Relaxed structures from a DFT study of the reaction O-H* + InCl3 → O-InCl2* + HCl (first ligand exchange) on hydroxylated β-Ga2O3(010), with 5.8 terminal OH and 5.8 bridging OH per nm²

They can include metastable forms and reference structures, such as a clean host or a free molecule. Learned potentials proposed many of the starting structures, and made any amorphous part.

A slab (Cl3Ga48H32InO88), relaxed in r2SCAN+rVV10 with the first 64 atoms held:
172
Lattice="11.595 0 0 -2.9132 11.8541 0 0 0 27.5" pbc="T T F"
H 0.086 2.013 6
H 5.876 2.017 6.003
H 3.481 5.823 6.08
H 9.279 5.826 6.08
H 0.776 6.104 6.14
H 6.575 6.106 6.142
H 3.143 9.469 6.338
H 8.938 9.467 6.337
O 2.661 6.245 6.365
O 8.458 6.245 6.366
O -0.102 5.953 6.536
O 5.697 5.956 6.537
O 2.764 10.25 6.752
O 8.56 10.249 6.751
O -0.211 1.915 6.909
O 5.583 1.913 6.912
H -0.789 7.461 7.334
H 5.008 7.463 7.335
H 4.661 0.448 7.402
H 10.461 0.448 7.402
H -1.98 11.414 7.382
H 3.818 11.414 7.382
H 4.384 3.201 7.571
H 10.173 3.206 7.567
Ga 0.117 4.928 8.009
Ga 5.914 4.929 8.009
Ga 2.827 6.977 7.999
Ga 8.624 6.977 8
O 1.466 0.061 8.066
O 7.263 0.061 8.067
O -1.32 7.886 8.054
O 4.477 7.888 8.054
O 1.3 11.826 8.139
O 7.098 11.827 8.137
O 1.547 3.789 8.156
O 7.344 3.789 8.156
O 4.306 3.982 8.152
O 10.102 3.982 8.155
O 1.374 8.075 8.207
O 7.172 8.075 8.207
Ga 1.709 9.922 8.244
Ga 7.506 9.922 8.243
Ga 1.116 1.959 8.26
Ga 6.912 1.959 8.261
Ga 2.921 4.041 9.534
Ga 8.717 4.042 9.535
Ga 4.236 1.048 9.645
Ga 10.034 1.049 9.644
O 2.686 2.036 9.598
O 8.483 2.036 9.598
O 0.06 5.902 9.586
O 5.857 5.903 9.587
O 2.857 5.961 9.554
O 8.654 5.961 9.555
Ga -0.029 7.827 9.558
Ga 5.768 7.827 9.558
O 0.17 9.835 9.603
O 5.967 9.835 9.604
Ga -1.381 10.825 9.586
Ga 4.416 10.825 9.586
O 2.834 9.941 9.747
O 8.632 9.941 9.747
O 0.026 1.931 9.768
O 5.823 1.93 9.769
O 4.15 3.974 11.045
O -1.29 7.872 11.038
O 4.506 7.877 11.039
O 1.54 3.848 11.13
O 9.937 3.972 11.07
Ga -0.043 4.833 11.071
Ga 5.762 4.836 11.069
Ga 2.901 6.997 11.075
Ga 8.696 6.997 11.074
O 1.333 8.006 11.133
O 7.128 8.013 11.136
O 4.279 0.054 11.188
O 10.066 0.052 11.185
Ga 1.328 1.871 11.219
Ga 7.12 1.881 11.227
O 7.338 3.844 11.154
Ga 1.548 9.995 11.204
Ga 7.343 9.993 11.206
O -1.403 11.818 11.152
O 4.396 11.83 11.153
Ga 2.978 4.04 12.558
Ga 8.79 4.044 12.615
O 0.018 5.87 12.589
O 5.846 5.894 12.572
O 2.809 5.952 12.592
O 8.607 5.961 12.598
Ga -0.108 7.802 12.557
Ga 5.671 7.818 12.564
O 0.104 9.81 12.621
O 5.882 9.815 12.64
Ga 4.343 1.068 12.732
Ga 10.15 1.072 12.722
O 0.164 1.936 12.741
O 2.766 2.058 12.657
O 8.561 2.056 12.702
O 8.506 9.944 12.726
O 2.72 9.952 12.725
Ga -1.473 10.804 12.7
Ga 4.322 10.833 12.707
O 5.961 1.93 12.761
O 4.281 3.99 13.995
O 4.379 7.85 14.009
O -1.394 7.903 13.986
O 10.016 3.977 14.102
Ga 0.024 4.853 14.114
Ga 5.869 4.882 14.09
Ga 2.799 6.951 14.139
Ga 8.615 7.023 14.102
O 1.253 7.944 14.117
O 7.034 7.971 14.125
O 10.054 0.028 14.233
O 1.614 3.895 14.185
O 7.418 3.877 14.241
Ga 1.447 9.948 14.192
Ga 7.246 9.956 14.211
O 4.297 0.031 14.25
Ga 1.404 1.888 14.264
Ga 7.193 1.913 14.268
O -1.438 11.821 14.25
O 4.352 11.847 14.278
Ga 3.171 3.99 15.507
Ga -0.283 7.855 15.508
Ga 5.491 7.853 15.522
O 0.066 9.696 15.547
O 2.803 2.134 15.625
O 0.137 5.98 15.579
O 5.927 5.988 15.565
O 8.767 6.01 15.623
O 5.832 9.698 15.585
O 0.036 1.972 15.656
Ga 8.934 4.081 15.7
O 2.866 5.885 15.672
O 2.765 9.806 15.685
O 8.561 9.836 15.685
Ga 4.206 0.983 15.835
Ga 10.072 0.988 15.802
O 5.84 1.996 15.801
O 8.544 2.075 15.816
Ga -1.401 10.769 15.782
Ga 4.379 10.761 15.772
H 5.49 2.898 16.11
H -0.152 2.819 16.151
H -0.276 5.49 16.332
H 5.572 5.505 16.344
H 9.227 6.531 16.348
H 3.403 6.372 16.364
H 2.186 10.189 16.389
H 8.034 10.213 16.435
O 4.554 4.032 16.766
O 10.507 4.017 16.786
O 4.463 7.494 17.017
O -1.277 7.558 17.039
O 7.311 11.624 17.123
O 1.522 11.643 17.181
O -1.174 11.503 17.407
O 4.15 11.653 17.377
H 4.129 8.235 17.526
H -1.568 8.329 17.532
Cl 7.543 4.36 17.634
H 3.182 11.592 17.592
H 0.985 0.179 17.683
H 4.463 3.689 17.668
H 10.306 3.866 17.718
H 0.683 11.556 17.67
In 7.371 1.888 17.801
H 9.995 0.123 17.997
Cl 9.32 1.772 19.221
Cl 5.419 2.063 19.186

A slab (Cl3Ga48H32InO88), relaxed in r2SCAN+rVV10 with the first 64 atoms held:
172
Lattice="11.595 0 0 -2.9132 11.8541 0 0 0 27.5" pbc="T T F"
H 0.086 2.013 6
H 5.876 2.017 6.003
H 3.481 5.823 6.08
H 9.279 5.826 6.08
H 0.776 6.104 6.14
H 6.575 6.106 6.142
H 3.143 9.469 6.338
H 8.938 9.467 6.337
O 2.661 6.245 6.365
O 8.458 6.245 6.366
O -0.102 5.953 6.536
O 5.697 5.956 6.537
O 2.764 10.25 6.752
O 8.56 10.249 6.751
O -0.211 1.915 6.909
O 5.583 1.913 6.912
H -0.789 7.461 7.334
H 5.008 7.463 7.335
H 4.661 0.448 7.402
H 10.461 0.448 7.402
H -1.98 11.414 7.382
H 3.818 11.414 7.382
H 4.384 3.201 7.571
H 10.173 3.206 7.567
Ga 0.117 4.928 8.009
Ga 5.914 4.929 8.009
Ga 2.827 6.977 7.999
Ga 8.624 6.977 8
O 1.466 0.061 8.066
O 7.263 0.061 8.067
O -1.32 7.886 8.054
O 4.477 7.888 8.054
O 1.3 11.826 8.139
O 7.098 11.827 8.137
O 1.547 3.789 8.156
O 7.344 3.789 8.156
O 4.306 3.982 8.152
O 10.102 3.982 8.155
O 1.374 8.075 8.207
O 7.172 8.075 8.207
Ga 1.709 9.922 8.244
Ga 7.506 9.922 8.243
Ga 1.116 1.959 8.26
Ga 6.912 1.959 8.261
Ga 2.921 4.041 9.534
Ga 8.717 4.042 9.535
Ga 4.236 1.048 9.645
Ga 10.034 1.049 9.644
O 2.686 2.036 9.598
O 8.483 2.036 9.598
O 0.06 5.902 9.586
O 5.857 5.903 9.587
O 2.857 5.961 9.554
O 8.654 5.961 9.555
Ga -0.029 7.827 9.558
Ga 5.768 7.827 9.558
O 0.17 9.835 9.603
O 5.967 9.835 9.604
Ga -1.381 10.825 9.586
Ga 4.416 10.825 9.586
O 2.834 9.941 9.747
O 8.632 9.941 9.747
O 0.026 1.931 9.768
O 5.823 1.93 9.769
O 9.947 3.976 11.048
O -1.292 7.884 11.035
O 4.507 7.875 11.047
O 7.337 3.848 11.134
O 1.542 3.854 11.139
O 4.148 3.993 11.056
Ga -0.038 4.84 11.077
Ga 5.764 4.852 11.088
Ga 2.895 7.003 11.071
Ga 8.697 7.009 11.065
O 1.327 8.016 11.132
O 7.123 8.007 11.145
O 10.071 0.039 11.179
O 4.271 0.051 11.187
Ga 1.331 1.876 11.223
Ga 7.127 1.872 11.213
Ga 1.543 9.995 11.203
Ga 7.347 9.983 11.21
O -1.406 11.819 11.158
O 4.4 11.814 11.153
Ga 8.782 4.041 12.567
Ga 2.981 4.063 12.577
O 0.044 5.902 12.58
O 5.846 5.891 12.612
O 2.816 5.982 12.601
O 8.606 5.957 12.573
Ga -0.124 7.818 12.557
Ga 5.664 7.804 12.579
O 0.083 9.812 12.644
Ga 4.345 1.077 12.722
Ga 10.16 1.059 12.71
O 0.172 1.926 12.75
O 5.969 1.921 12.736
O 8.58 2.047 12.652
O 2.77 2.073 12.658
O 5.897 9.786 12.659
O 2.708 9.939 12.728
O 8.509 9.927 12.729
Ga -1.488 10.822 12.718
Ga 4.326 10.796 12.694
O 4.257 4.01 14.021
O 10.08 4.02 14.008
O -1.433 7.842 13.998
O 4.396 7.887 14.042
Ga 0.064 4.924 14.126
Ga 5.861 4.857 14.141
Ga 8.589 6.932 14.117
Ga 2.803 7.004 14.135
O 1.225 7.959 14.129
O 4.283 0.046 14.245
Ga 7.219 1.887 14.229
O 1.607 3.918 14.204
O 7.441 3.897 14.157
O 7.049 7.947 14.21
Ga 7.265 9.931 14.232
Ga 1.431 9.97 14.199
O 4.396 11.809 14.243
O 7.195 11.85 14.222
Ga 1.424 1.916 14.266
O -1.433 11.845 14.267
Ga 8.99 3.973 15.538
Ga -0.331 7.889 15.502
O 5.849 2.035 15.612
O 8.611 2.123 15.605
O 2.809 2.164 15.624
Ga 3.186 4.018 15.567
O 2.811 5.934 15.646
O 5.85 5.932 15.645
O 8.605 5.861 15.648
O 0.055 6.018 15.646
Ga 5.495 7.84 15.571
O 0.077 9.713 15.595
Ga 10.057 1.008 15.741
O 0.056 1.939 15.709
O 5.875 9.723 15.657
O 2.752 9.842 15.674
O 8.624 9.906 15.664
Ga 4.256 1.063 15.798
Ga 4.372 10.772 15.768
Ga -1.356 10.853 15.831
H -0.105 2.781 16.196
H 8.759 9.087 16.188
H -0.4 5.483 16.355
H 5.375 5.463 16.385
H 3.278 6.387 16.391
H 9.055 6.368 16.367
H 2.209 10.161 16.423
H 6.264 2.251 16.478
O 10.374 4.098 16.791
O -1.671 7.821 16.839
O 4.25 4.325 17.029
O 4.445 7.587 17.05
H 6.811 10.903 17.011
O 4.497 0.043 17.272
O 6.955 11.835 17.25
O -1.124 11.599 17.441
O 4.219 11.633 17.374
H 4.506 3.611 17.62
H 3.266 11.763 17.597
H 1.12 0.387 17.702
H 10.238 3.725 17.683
H -1.418 8.004 17.748
H 4.329 8.311 17.669
H 0.716 11.761 17.7
Cl 7.04 2.859 18.344
In 8.482 0.901 18.72
Cl 10.45 2.232 19.224
Cl 5.157 11.307 20.503

A slab (Cl3Ga48H32InO88), relaxed in r2SCAN+rVV10 with the first 64 atoms held:
172
Lattice="11.595 0 0 -2.9132 11.8541 0 0 0 27.5" pbc="T T F"
H 0.086 2.013 6
H 5.876 2.017 6.003
H 3.481 5.823 6.08
H 9.279 5.826 6.08
H 0.776 6.104 6.14
H 6.575 6.106 6.142
H 3.143 9.469 6.338
H 8.938 9.467 6.337
O 2.661 6.245 6.366
O 8.458 6.245 6.366
O -0.102 5.953 6.536
O 5.697 5.956 6.538
O 2.764 10.25 6.752
O 8.56 10.249 6.75
O -0.211 1.915 6.909
O 5.583 1.913 6.912
H -0.789 7.461 7.334
H 5.008 7.463 7.335
H 4.661 0.448 7.402
H 10.461 0.448 7.402
H -1.98 11.414 7.382
H 3.818 11.414 7.382
H 4.384 3.201 7.571
H 10.173 3.206 7.567
Ga 0.117 4.928 8.009
Ga 5.914 4.929 8.009
Ga 2.827 6.977 7.999
Ga 8.624 6.977 8
O 1.466 0.061 8.066
O 7.262 0.062 8.067
O -1.32 7.886 8.054
O 4.476 7.888 8.054
O 1.3 11.826 8.138
O 7.098 11.827 8.137
O 1.547 3.789 8.156
O 7.344 3.789 8.156
O 4.306 3.982 8.152
O 10.102 3.982 8.155
O 1.374 8.075 8.206
O 7.172 8.075 8.206
Ga 1.709 9.922 8.244
Ga 7.506 9.922 8.244
Ga 1.116 1.959 8.26
Ga 6.912 1.959 8.261
Ga 2.921 4.041 9.534
Ga 8.717 4.042 9.535
Ga 4.236 1.048 9.644
Ga 10.034 1.049 9.644
O 2.686 2.036 9.598
O 8.483 2.036 9.598
O 0.06 5.902 9.586
O 5.857 5.903 9.587
O 2.857 5.961 9.554
O 8.654 5.961 9.554
Ga -0.03 7.827 9.558
Ga 5.768 7.827 9.558
O 0.17 9.834 9.603
O 5.967 9.835 9.604
Ga -1.381 10.825 9.586
Ga 4.416 10.825 9.586
O 2.834 9.941 9.747
O 8.632 9.941 9.747
O 0.026 1.931 9.768
O 5.823 1.93 9.769
O 4.15 3.976 11.048
O -1.292 7.876 11.046
O 4.505 7.883 11.036
O 1.541 3.848 11.134
O 7.339 3.854 11.139
O 9.946 3.992 11.056
Ga 5.76 4.841 11.077
Ga -0.034 4.851 11.088
Ga 2.9 7.007 11.066
Ga 8.692 7.003 11.072
O 1.326 8.006 11.145
O 7.125 8.017 11.132
O 4.274 0.038 11.179
O 10.069 0.051 11.186
Ga 1.33 1.872 11.212
Ga 7.129 1.876 11.224
Ga 1.551 9.982 11.21
Ga 7.341 9.995 11.203
O -1.396 11.814 11.153
O 4.392 11.818 11.158
Ga 2.986 4.041 12.567
Ga 8.779 4.063 12.578
O 0.05 5.891 12.611
O 5.842 5.902 12.58
O 2.808 5.957 12.575
O 8.614 5.982 12.601
Ga -0.133 7.804 12.578
Ga 5.674 7.818 12.558
O 5.882 9.813 12.644
Ga 4.364 1.058 12.71
Ga 10.143 1.077 12.722
O 0.173 1.92 12.736
O 2.784 2.047 12.651
O 8.569 2.073 12.659
O 0.1 9.785 12.659
O 2.713 9.927 12.729
O 8.506 9.939 12.727
Ga -1.47 10.796 12.694
Ga 4.311 10.822 12.72
O 5.971 1.924 12.751
O 4.284 4.02 14.007
O 10.057 4.01 14.02
O 4.365 7.841 14
O -1.401 7.888 14.04
Ga 0.066 4.857 14.14
Ga 5.863 4.924 14.126
Ga 2.792 6.93 14.12
Ga 8.601 7.003 14.135
O 7.023 7.959 14.128
O 10.082 0.046 14.246
Ga 1.423 1.887 14.227
O 1.645 3.896 14.157
O 7.406 3.918 14.203
O 1.252 7.947 14.212
Ga 1.469 9.929 14.233
Ga 7.23 9.97 14.199
O -1.401 11.809 14.243
O 1.398 11.848 14.221
Ga 7.223 1.916 14.267
O 4.367 11.845 14.269
Ga 3.195 3.97 15.538
Ga 5.467 7.889 15.503
O 0.054 2.035 15.612
O 2.817 2.121 15.601
O 8.609 2.167 15.625
Ga 8.988 4.019 15.567
O 0.054 5.933 15.643
O 8.608 5.934 15.646
O 5.853 6.018 15.645
Ga -0.302 7.839 15.57
O 5.876 9.714 15.595
Ga 4.264 1.007 15.739
O 5.856 1.939 15.707
O 2.806 5.856 15.651
O 0.077 9.723 15.66
O 8.55 9.843 15.676
O 2.827 9.905 15.664
Ga 10.055 1.064 15.798
Ga -1.424 10.775 15.77
Ga 4.442 10.85 15.832
H 5.695 2.781 16.196
H 2.961 9.085 16.186
H -0.426 5.461 16.381
H 5.4 5.483 16.354
H 3.25 6.358 16.376
H 9.077 6.389 16.389
H 8.005 10.161 16.424
H 0.471 2.254 16.476
O 4.583 4.094 16.788
O 4.129 7.822 16.841
O 10.057 4.333 17.025
O -1.357 7.585 17.046
H 1.009 10.905 17.011
O 10.289 0.045 17.273
O 1.16 11.837 17.25
O -1.577 11.642 17.374
O 4.664 11.586 17.45
H 10.335 3.623 17.609
H -2.53 11.767 17.599
H 6.88 0.335 17.729
H 4.449 3.723 17.68
H 4.38 8.022 17.748
H -1.482 8.31 17.662
H 6.51 11.766 17.702
Cl 1.262 2.886 18.33
In 2.689 0.916 18.714
Cl 4.667 2.232 19.221
Cl -0.648 11.343 20.51

A slab (Cl2Ga48H31InO88), relaxed in r2SCAN+rVV10 with the first 64 atoms held:
170
Lattice="11.595 0 0 -2.9132 11.8541 0 0 0 27.5" pbc="T T F"
H 0.086 2.013 6
H 5.876 2.017 6.003
H 3.481 5.823 6.08
H 9.279 5.826 6.08
H 0.776 6.104 6.14
H 6.575 6.106 6.142
H 3.143 9.469 6.338
H 8.938 9.467 6.337
O 2.661 6.245 6.365
O 8.458 6.245 6.366
O -0.102 5.953 6.536
O 5.697 5.956 6.537
O 2.764 10.25 6.752
O 8.56 10.249 6.751
O -0.211 1.915 6.909
O 5.583 1.913 6.912
H -0.789 7.461 7.334
H 5.008 7.463 7.335
H 4.661 0.448 7.402
H 10.461 0.448 7.402
H -1.98 11.414 7.382
H 3.818 11.414 7.382
H 4.384 3.201 7.571
H 10.173 3.206 7.567
Ga 0.117 4.928 8.009
Ga 5.914 4.929 8.009
Ga 2.827 6.977 7.999
Ga 8.624 6.977 8
O 1.466 0.061 8.066
O 7.263 0.061 8.067
O -1.32 7.886 8.054
O 4.477 7.888 8.054
O 1.3 11.826 8.139
O 7.098 11.827 8.137
O 1.547 3.789 8.156
O 7.344 3.789 8.156
O 4.306 3.982 8.152
O 10.102 3.982 8.155
O 1.374 8.075 8.207
O 7.172 8.075 8.207
Ga 1.709 9.922 8.244
Ga 7.506 9.922 8.243
Ga 1.116 1.959 8.26
Ga 6.912 1.959 8.261
Ga 2.921 4.041 9.534
Ga 8.717 4.042 9.535
Ga 4.236 1.048 9.645
Ga 10.034 1.049 9.644
O 2.686 2.036 9.598
O 8.483 2.036 9.598
O 0.06 5.902 9.586
O 5.857 5.903 9.587
O 2.857 5.961 9.554
O 8.654 5.961 9.555
Ga -0.029 7.827 9.558
Ga 5.768 7.827 9.558
O 0.17 9.835 9.603
O 5.967 9.835 9.604
Ga -1.381 10.825 9.586
Ga 4.416 10.825 9.586
O 2.834 9.941 9.747
O 8.632 9.941 9.747
O 0.026 1.931 9.768
O 5.823 1.93 9.769
O -1.289 7.878 11.043
O 1.537 3.848 11.122
O 7.341 3.854 11.133
O 4.146 3.975 11.051
O 9.949 3.982 11.056
Ga -0.035 4.847 11.08
Ga 5.758 4.835 11.068
Ga 2.907 7.006 11.072
Ga 8.694 7.001 11.077
O 4.511 7.887 11.052
O 1.335 8.012 11.139
O 7.127 8.011 11.141
O 4.276 0.045 11.186
O 10.067 0.043 11.185
Ga 1.324 1.87 11.214
Ga 7.127 1.875 11.217
Ga 1.552 9.992 11.214
Ga 7.348 9.984 11.206
O -1.401 11.816 11.152
O 4.396 11.817 11.155
O 2.768 2.055 12.649
O 8.566 2.069 12.649
Ga 2.959 4.049 12.559
Ga 8.783 4.053 12.568
O 0.038 5.895 12.593
O 5.849 5.897 12.568
O 2.822 5.965 12.583
O 8.627 5.968 12.601
Ga -0.106 7.812 12.554
Ga 5.669 7.811 12.592
O 0.104 9.797 12.646
O 5.892 9.8 12.649
Ga 4.349 1.068 12.724
Ga 10.133 1.06 12.727
O 0.15 1.925 12.732
O 5.962 1.929 12.735
O 2.718 9.945 12.749
O 8.51 9.936 12.735
Ga -1.47 10.805 12.699
Ga 4.328 10.814 12.706
O 4.255 4.015 14.011
O -1.362 7.845 14.03
O 1.592 3.895 14.112
O 10.048 3.996 14.065
Ga 0.033 4.881 14.13
Ga 5.835 4.91 14.096
O 4.436 7.796 14.088
Ga 1.399 1.912 14.22
Ga 7.199 1.889 14.246
O 7.378 3.905 14.171
Ga 2.848 6.899 14.168
Ga 8.63 6.974 14.153
O 7.055 7.938 14.158
O 1.32 7.974 14.18
Ga 1.473 9.976 14.236
Ga 7.232 9.965 14.21
O -1.426 11.834 14.241
O 4.355 11.832 14.25
O 4.277 0.047 14.255
O 10.079 0.037 14.258
Ga 3.161 4.042 15.524
Ga 8.845 4.031 15.51
Ga -0.209 7.858 15.483
O 8.602 2.148 15.575
O 2.747 2.192 15.639
O 8.749 5.934 15.638
Ga 5.632 7.838 15.611
O 0.069 9.723 15.574
O 5.83 9.714 15.562
O 8.594 9.8 15.636
O 0.054 2.046 15.684
O 5.819 1.965 15.655
O 0.16 5.947 15.662
O 2.704 5.863 15.707
O 5.826 5.916 15.659
Ga 4.186 1.064 15.806
Ga 10.041 1.05 15.816
O 2.759 9.943 15.822
Ga -1.41 10.794 15.772
Ga 4.43 10.856 15.82
H 1.15 5.89 15.88
H 5.753 2.754 16.225
H 5.356 5.378 16.356
H 0.592 1.873 16.473
H 8.084 9.887 16.46
H 2.21 10.437 16.492
H 3.515 6.909 16.595
H 3.457 8.491 16.681
O 4.517 4.035 16.871
O 4.049 7.729 16.874
O -1.03 7.756 17.187
O 4.383 0.002 17.257
O 10.316 0.137 17.342
O 9.198 4.228 17.356
O -1.373 11.623 17.37
O 4.637 11.643 17.417
H 6.75 0.241 17.707
In 9.017 6.361 17.677
Cl 7.022 7.85 17.709
H -0.966 8.538 17.747
H -2.278 11.728 17.71
H 0.608 11.712 17.681
H 6.54 11.788 17.743
H 4.221 4.041 17.785
H 9.117 3.521 18.001
Cl 9.412 6.224 19.986

A slab (Cl2Ga48H31InO88), relaxed in r2SCAN+rVV10 with the first 64 atoms held:
170
Lattice="11.595 0 0 -2.9132 11.8541 0 0 0 27.5" pbc="T T F"
H 0.086 2.013 6
H 5.876 2.017 6.003
H 3.481 5.823 6.08
H 9.279 5.826 6.08
H 0.776 6.104 6.14
H 6.575 6.106 6.142
H 3.143 9.469 6.338
H 8.938 9.467 6.337
O 2.661 6.245 6.365
O 8.458 6.245 6.366
O -0.102 5.953 6.536
O 5.697 5.956 6.537
O 2.764 10.25 6.752
O 8.56 10.249 6.751
O -0.211 1.915 6.909
O 5.583 1.913 6.912
H -0.789 7.461 7.334
H 5.008 7.463 7.335
H 4.661 0.448 7.402
H 10.461 0.448 7.402
H -1.98 11.414 7.382
H 3.818 11.414 7.382
H 4.384 3.201 7.571
H 10.173 3.206 7.567
Ga 0.117 4.928 8.009
Ga 5.914 4.929 8.009
Ga 2.827 6.977 7.999
Ga 8.624 6.977 8
O 1.466 0.061 8.066
O 7.263 0.061 8.067
O -1.32 7.886 8.054
O 4.477 7.888 8.054
O 1.3 11.826 8.139
O 7.098 11.827 8.137
O 1.547 3.789 8.156
O 7.344 3.789 8.156
O 4.306 3.982 8.152
O 10.102 3.982 8.155
O 1.374 8.075 8.207
O 7.172 8.075 8.207
Ga 1.709 9.922 8.244
Ga 7.506 9.922 8.243
Ga 1.116 1.959 8.26
Ga 6.912 1.959 8.261
Ga 2.921 4.041 9.534
Ga 8.717 4.042 9.535
Ga 4.236 1.048 9.645
Ga 10.034 1.049 9.644
O 2.686 2.036 9.598
O 8.483 2.036 9.598
O 0.06 5.902 9.586
O 5.857 5.903 9.587
O 2.857 5.961 9.554
O 8.654 5.961 9.555
Ga -0.029 7.827 9.558
Ga 5.768 7.827 9.558
O 0.17 9.835 9.603
O 5.967 9.835 9.604
Ga -1.381 10.825 9.586
Ga 4.416 10.825 9.586
O 2.834 9.941 9.747
O 8.632 9.941 9.747
O 0.026 1.931 9.768
O 5.823 1.93 9.769
O -1.29 7.877 11.044
O 7.341 3.849 11.132
O 1.538 3.854 11.123
O 4.145 3.979 11.053
O 9.95 3.978 11.054
Ga -0.037 4.847 11.079
Ga 5.76 4.833 11.065
Ga 2.904 7.005 11.075
Ga 8.695 6.997 11.08
O 4.51 7.882 11.055
O 1.332 8.012 11.136
O 7.127 8.008 11.141
O 4.274 0.049 11.186
O 10.07 0.039 11.184
Ga 1.325 1.874 11.214
Ga 7.13 1.871 11.218
Ga 1.551 9.994 11.211
Ga 7.349 9.98 11.207
O -1.403 11.819 11.151
O 4.4 11.814 11.156
O 2.765 2.067 12.647
O 8.571 2.059 12.649
Ga 8.786 4.041 12.568
Ga 2.958 4.059 12.56
O 0.035 5.895 12.592
O 5.852 5.893 12.567
O 2.822 5.975 12.595
O 8.63 5.958 12.601
Ga -0.105 7.813 12.556
Ga 5.668 7.806 12.592
O 0.1 9.801 12.641
Ga 4.346 1.081 12.719
Ga 10.141 1.055 12.724
O 0.151 1.932 12.733
O 5.969 1.922 12.738
O 5.891 9.789 12.654
O 2.717 9.943 12.739
O 8.511 9.932 12.735
Ga -1.473 10.808 12.698
Ga 4.327 10.812 12.71
O 4.256 4.02 14.011
O -1.367 7.843 14.035
O 1.597 3.907 14.125
O 10.06 3.988 14.062
Ga 0.036 4.888 14.131
Ga 5.85 4.886 14.082
O 4.442 7.784 14.11
O 4.259 0.062 14.244
Ga 1.4 1.918 14.223
O 7.394 3.887 14.163
Ga 2.837 6.92 14.18
Ga 8.637 6.955 14.157
O 7.067 7.926 14.156
O 1.299 7.974 14.16
Ga 1.464 9.992 14.222
Ga 7.234 9.957 14.211
O -1.433 11.84 14.235
O 10.082 0.028 14.252
Ga 7.205 1.864 14.253
O 4.368 11.808 14.265
Ga 3.161 4.05 15.522
Ga 8.866 4.013 15.507
Ga -0.203 7.871 15.48
O 5.818 1.965 15.646
O 8.603 2.139 15.585
O 2.75 2.198 15.636
O 5.883 5.889 15.646
O 8.757 5.916 15.646
Ga 5.657 7.814 15.592
O 0.052 9.734 15.569
O 5.842 9.684 15.576
O 0.055 2.026 15.694
O 2.723 5.886 15.726
O 0.162 5.954 15.666
O 8.58 9.815 15.658
O 2.724 9.939 15.734
Ga 10.038 1.032 15.812
Ga 4.187 1.059 15.805
Ga -1.419 10.807 15.77
Ga 4.397 10.778 15.824
H 1.146 5.9 15.896
H 5.758 2.753 16.215
H 5.397 5.375 16.344
H 0.602 1.824 16.471
H 8.052 9.996 16.457
H 2.192 10.32 16.468
H 3.552 6.829 16.623
O 4.507 4.049 16.881
O 4.158 7.601 16.944
O -1 7.753 17.198
O 4.36 0.039 17.284
O 10.276 0.088 17.328
O 9.323 4.206 17.336
O 4.605 11.577 17.419
O -1.406 11.667 17.356
H 6.71 0.159 17.713
In 9.084 6.326 17.678
H -0.98 8.555 17.733
H -2.311 11.731 17.706
H 0.579 11.77 17.701
H 6.487 11.751 17.709
H 4.197 3.93 17.782
H 4.495 7.414 17.828
Cl 7.07 7.813 17.755
H 9.238 3.501 17.983
Cl 9.456 6.161 19.992
